Relaxed structures from a DFT study of these cases:
- bulk polar (Pca21) Hf0.5Zr0.5O2; ordered alloy, stress-free
- bulk NiAs-type WN; stress-free
- a shorted capacitor of polar (Pca21) Hf0.5Zr0.5O2 (001) between W-ended WN(0001) electrodes; 8 cation planes thick, ordered alloy, NiAs-type WN strained to fit the film, abrupt single-domain model

They can include metastable forms, forms that only their symmetry keeps from distorting, and reference structures, such as a clean host or a free molecule. Many lattices were held, and may come from another functional. Learned potentials proposed many of the starting structures, and made any amorphous part.

A periodic stack of film and electrode (8 Hf, 16 N, 32 O, 20 W and 8 Zr atoms), relaxed in r2SCAN+rVV10 with its third lattice vector free:
84
Lattice="0.0015 5.0351 0 -5.2453 0 0 -0.1853 -2.0112 34.949" pbc="T T T"
Hf -0.03 4.892 0.016
O -1.764 0.855 0.697
O -4.411 1.382 1.03
O -1.16 3.463 1.067
O -3.793 3.863 1.198
Zr -2.513 -0.018 2.493
Hf -5.12 2.625 2.551
O -0.767 0.971 3.28
O -3.354 1.633 3.309
O -1.458 3.64 3.722
O -4.092 4.017 3.755
Hf -0.203 -0.034 5.054
Zr -2.815 2.647 5.073
O -1.947 0.943 5.77
O -4.586 1.653 5.774
O -1.234 3.623 6.299
O -3.884 4.027 6.309
Zr -2.479 -0.028 7.596
Hf -5.101 2.662 7.587
O -0.706 0.959 8.293
O -3.337 1.693 8.26
O -1.404 3.626 8.843
O -4.049 4.032 8.85
Hf -0.194 -0.044 10.115
Zr -2.813 2.648 10.121
O -1.967 0.914 10.774
O -4.592 1.67 10.795
O -1.244 3.613 11.382
O -3.888 4.028 11.383
Zr -2.468 -0.039 12.647
Hf -5.087 2.658 12.635
O -0.666 0.915 13.28
O -3.298 1.718 13.257
O -1.377 3.6 13.92
O -4.025 4.039 13.923
Hf -0.213 -0.044 15.146
Zr -2.826 2.635 15.152
O -1.995 0.879 15.7
O -4.62 1.7 15.742
O -1.305 3.595 16.5
O -3.949 4.048 16.502
Zr -2.461 -0.084 17.703
Hf -5.076 2.687 17.657
O -0.968 1.161 18.208
O -3.599 1.457 18.213
W -1.024 1.273 20.246
W -3.658 1.317 20.262
W -2.363 3.782 20.338
W -4.967 3.807 20.351
N -4.982 0.429 21.684
N -2.361 0.396 21.67
N -3.676 2.863 21.794
N -1.043 2.854 21.78
W -4.978 -1.171 23.229
W -2.355 -1.162 23.234
W -3.677 1.22 23.233
W -1.061 1.222 23.235
N -4.981 2.204 24.611
N -2.359 2.199 24.619
N -3.671 -0.323 24.775
N -1.05 -0.326 24.78
W -4.992 -1.317 26.164
W -2.379 -1.323 26.176
W -3.67 1.363 26.16
W -1.036 1.37 26.175
N -4.988 0.374 27.571
N -2.365 0.371 27.561
N -3.673 2.9 27.73
N -1.05 2.885 27.724
W -4.989 -1.157 29.08
W -2.346 -1.176 29.122
W -3.675 1.223 29.085
W -1.07 1.224 29.136
N -3.652 -0.317 30.627
N -5.002 2.194 30.553
N -2.349 2.186 30.612
N -1.069 -0.315 30.689
W -4.992 -1.253 31.974
W -3.679 1.285 31.981
W -2.429 -1.222 32.11
W -0.999 1.312 32.133
O -3.834 -1.31 33.734
O -4.78 1.228 33.777
Zr -3.077 0.369 34.942
